Relaxed structures: P-3m1 BaMg2As2(0001) on Fd-3m Si(111)

3 cells of BaMg2As2(0001) on 4 of Si(111), with [01-10] along [10-1]; the film is strained by −0.8% and −0.8% in the plane and +0.5% along its normal. The learned potential PET-MAD placed the film on the substrate, for up to three pairs of terminations. DFT then relaxed up to 6 Å on each side of the interface, with the rest of the substrate held and the rest of the film rigid, and the same atoms of each slab alone.

The interface (18 As, 9 Ba, 4 H, 18 Mg and 64 Si atoms), relaxed in r2SCAN+rVV10:
113
Lattice="7.6806 0 0 -3.8403 6.6516 0 0 0 61.44" pbc="T T F"
H 0.012 0.006 6.727
H 3.852 0.006 6.727
H -1.909 3.332 6.727
H 1.932 3.332 6.727
Si 0.009 0.004 8.221
Si 3.849 0.004 8.221
Si -1.912 3.33 8.221
Si 1.929 3.33 8.221
Si 1.928 1.111 8.977
Si 5.768 1.111 8.977
Si 0.008 4.437 8.977
Si 3.848 4.437 8.977
Si 1.929 1.112 11.326
Si 5.77 1.112 11.326
Si 0.009 4.438 11.326
Si 3.85 4.438 11.326
Si 0.01 2.22 12.105
Si 3.85 2.22 12.105
Si -1.911 5.546 12.105
Si 1.93 5.546 12.105
Si 0 2.217 14.452
Si 3.84 2.217 14.452
Si -1.92 5.543 14.452
Si 1.92 5.543 14.452
Si 0 0 15.236
Si 3.84 0 15.236
Si -1.92 3.326 15.236
Si 1.92 3.326 15.236
Si 0 0 17.588
Si 3.84 0 17.588
Si -1.92 3.326 17.588
Si 1.92 3.326 17.588
Si 1.92 1.109 18.372
Si 5.76 1.109 18.372
Si 0 4.434 18.372
Si 3.84 4.434 18.372
Si 1.92 1.109 20.724
Si 5.76 1.109 20.724
Si 0 4.434 20.724
Si 3.84 4.434 20.724
Si 0 2.217 21.507
Si 3.84 2.217 21.507
Si -1.92 5.543 21.507
Si 1.92 5.543 21.507
Si 0 2.217 23.859
Si 3.84 2.217 23.859
Si -1.92 5.543 23.859
Si 1.92 5.543 23.859
Si 0 0 24.643
Si 3.84 0 24.643
Si -1.92 3.326 24.643
Si 1.92 3.326 24.643
Si 0.007 0.003 26.996
Si 1.907 3.332 26.996
Si 5.755 3.313 26.997
Si -0.004 6.65 27.028
Si 3.836 4.433 27.745
Si 1.912 1.124 27.791
Si 5.773 1.102 27.792
Si -0.017 4.421 27.793
Si 3.832 4.433 30.103
Si 1.907 1.113 30.162
Si 5.758 1.107 30.163
Si -0.012 4.425 30.164
Si 3.83 2.232 30.854
Si -1.943 5.535 30.854
Si 1.925 5.533 30.854
Si -0.01 2.214 31.044
Mg 4.899 2.246 33.299
Mg 1.399 4.592 33.298
Mg -2.5 6.45 33.299
As -0.013 2.212 33.478
As -0.014 6.646 34.238
As 3.826 4.429 34.368
Ba 6.393 0.032 36.221
Ba 2.51 2.199 36.22
Ba -1.265 4.404 36.221
As 5.106 2.212 38.351
As 1.266 4.429 38.351
As -2.574 6.646 38.351
Mg -0.015 2.211 39.152
Mg 3.825 4.428 39.152
Mg -0.015 6.645 39.152
Mg 5.104 2.21 41.053
Mg 1.264 4.428 41.053
Mg -2.577 6.645 41.053
As -0.015 2.211 41.854
As 3.825 4.428 41.854
As -0.015 6.645 41.854
Ba 2.545 2.211 43.987
Ba -1.295 4.428 43.987
Ba 2.545 6.646 43.987
As 5.106 2.212 46.119
As 1.266 4.429 46.119
As -2.574 6.646 46.119
Mg -0.015 2.211 46.919
Mg 3.825 4.428 46.919
Mg -0.015 6.645 46.919
Mg 5.104 2.21 48.821
Mg 1.264 4.428 48.821
Mg -2.577 6.645 48.821
As -0.015 2.211 49.622
As 3.825 4.428 49.622
As -0.015 6.645 49.622
Ba 2.546 2.215 51.741
Ba -1.294 4.432 51.741
Ba 2.546 6.649 51.741
As 5.101 2.209 53.947
As 1.261 4.426 53.947
As -2.58 6.644 53.947
Mg -0.021 2.209 54.54
Mg 3.82 4.427 54.54
Mg -0.021 6.644 54.54

The strained slab of P-3m1 BaMg2As2(0001) alone (18 As, 9 Ba and 18 Mg atoms), relaxed in r2SCAN+rVV10:
45
Lattice="7.6806 0 0 -3.8403 6.6516 0 0 0 34.56" pbc="T T F"
Mg 5.099 2.208 6.728
Mg 1.258 4.425 6.728
Mg -2.582 6.642 6.729
As -0.021 2.205 7.324
As 3.819 4.423 7.324
As -0.021 6.64 7.323
Ba 2.54 2.209 9.525
Ba -1.3 4.426 9.526
Ba 2.54 6.642 9.524
As 5.101 2.21 11.643
As 1.261 4.427 11.643
As -2.579 6.644 11.643
Mg -0.02 2.209 12.444
Mg 3.82 4.426 12.444
Mg -0.02 6.643 12.444
Mg 5.099 2.208 14.345
Mg 1.258 4.425 14.345
Mg -2.582 6.643 14.345
As -0.021 2.209 15.146
As 3.82 4.426 15.146
As -0.021 6.643 15.146
Ba 2.54 2.209 17.279
Ba -1.3 4.426 17.279
Ba 2.54 6.644 17.279
As 5.101 2.21 19.411
As 1.261 4.427 19.411
As -2.579 6.644 19.411
Mg -0.02 2.209 20.211
Mg 3.82 4.426 20.211
Mg -0.02 6.643 20.211
Mg 5.099 2.208 22.113
Mg 1.258 4.425 22.113
Mg -2.582 6.643 22.113
As -0.021 2.209 22.914
As 3.82 4.426 22.914
As -0.021 6.643 22.914
Ba 2.541 2.213 25.033
Ba -1.299 4.43 25.033
Ba 2.541 6.647 25.033
As 5.096 2.207 27.239
As 1.255 4.424 27.239
As -2.585 6.641 27.239
Mg -0.026 2.207 27.832
Mg 3.814 4.424 27.832
Mg -0.026 6.642 27.832
